Relaxed structures: GaAs0.8125P0.1875/AlAs on GaAs(001)

Each layer is strained to the substrate's lattice, and an alloy is one quasirandom cell.

A superlattice of the two layers (Al24As44Ga24P4), relaxed in r2SCAN:
96
Lattice="7.9917 0 0 0 7.9917 0 0 0 33.7546" pbc="T T T"
Ga 3.996 -0.001 0.665
Ga 0 4.008 0.685
Ga 3.996 3.996 0.665
Ga 0 7.98 0.685
As 2.005 4.006 2.087
As 5.987 4.006 2.087
As 2.005 7.981 2.087
As 5.987 7.981 2.087
Ga 1.996 1.998 3.477
Ga 5.996 1.998 3.477
Ga 2.041 5.994 3.518
Ga 5.951 5.994 3.518
As 0 1.998 4.897
As 3.996 1.998 4.874
As 0 5.994 4.896
P 3.996 5.994 4.875
Ga 3.996 4.041 6.236
Ga 3.996 7.947 6.236
Ga 0 3.998 6.309
Ga 0 7.99 6.31
As 2.024 4.003 7.684
As 5.967 4.003 7.684
As 2.024 7.985 7.684
As 5.967 7.985 7.684
Ga 2.056 1.998 9.091
Ga 5.936 1.998 9.091
Ga 2.05 5.994 9.099
Ga 5.942 5.994 9.099
As 0 1.998 10.455
P 3.996 1.998 10.461
As 0 5.994 10.453
P 3.996 5.994 10.461
Ga 3.996 0 11.782
Ga 3.996 3.996 11.782
Ga 0 4.003 11.861
Ga 0 7.984 11.861
As 2.022 4.004 13.232
As 5.969 4.004 13.232
As 2.022 7.984 13.232
As 5.969 7.984 13.232
Ga 2.011 1.998 14.625
Ga 5.98 1.998 14.625
Ga 2.055 5.994 14.663
Ga 5.937 5.994 14.663
As 0 1.998 16.029
As 0 5.994 16.026
P 3.996 5.994 16.049
As 3.996 1.998 16.054
Al 0 4 17.437
Al 3.996 4.04 17.414
Al 3.996 7.947 17.414
Al 0 7.988 17.437
As 2.004 4.005 18.843
As 5.987 4.005 18.843
As 2.004 7.983 18.843
As 5.987 7.983 18.843
Al 2.006 1.998 20.252
Al 5.986 1.998 20.252
Al 1.997 5.994 20.269
Al 5.995 5.994 20.269
As 0 1.998 21.665
As 3.996 1.998 21.68
As 0 5.994 21.685
As 3.996 5.994 21.684
Al 0 0.004 23.094
Al 3.996 0.001 23.098
Al 0 3.992 23.094
Al 3.996 3.995 23.098
As 1.997 0.001 24.514
As 5.995 0.001 24.514
As 1.997 3.995 24.514
As 5.995 3.995 24.514
Al 1.998 1.998 25.932
Al 5.994 1.998 25.932
Al 1.998 5.994 25.93
Al 5.994 5.994 25.93
As 0 1.998 27.348
As 3.996 1.998 27.349
As 0 5.994 27.348
As 3.996 5.994 27.349
Al 0 0 28.764
Al 3.996 0.001 28.767
Al 0 3.996 28.764
Al 3.996 3.995 28.767
As 1.996 0.002 30.183
As 5.996 0.002 30.183
As 1.996 3.994 30.183
As 5.996 3.994 30.183
Al 1.991 1.998 31.604
Al 6.001 1.998 31.604
Al 1.996 5.994 31.596
Al 5.996 5.994 31.596
As 0 1.998 33.029
As 3.996 1.998 33.005
As 0 5.994 33.006
As 3.996 5.994 33.001
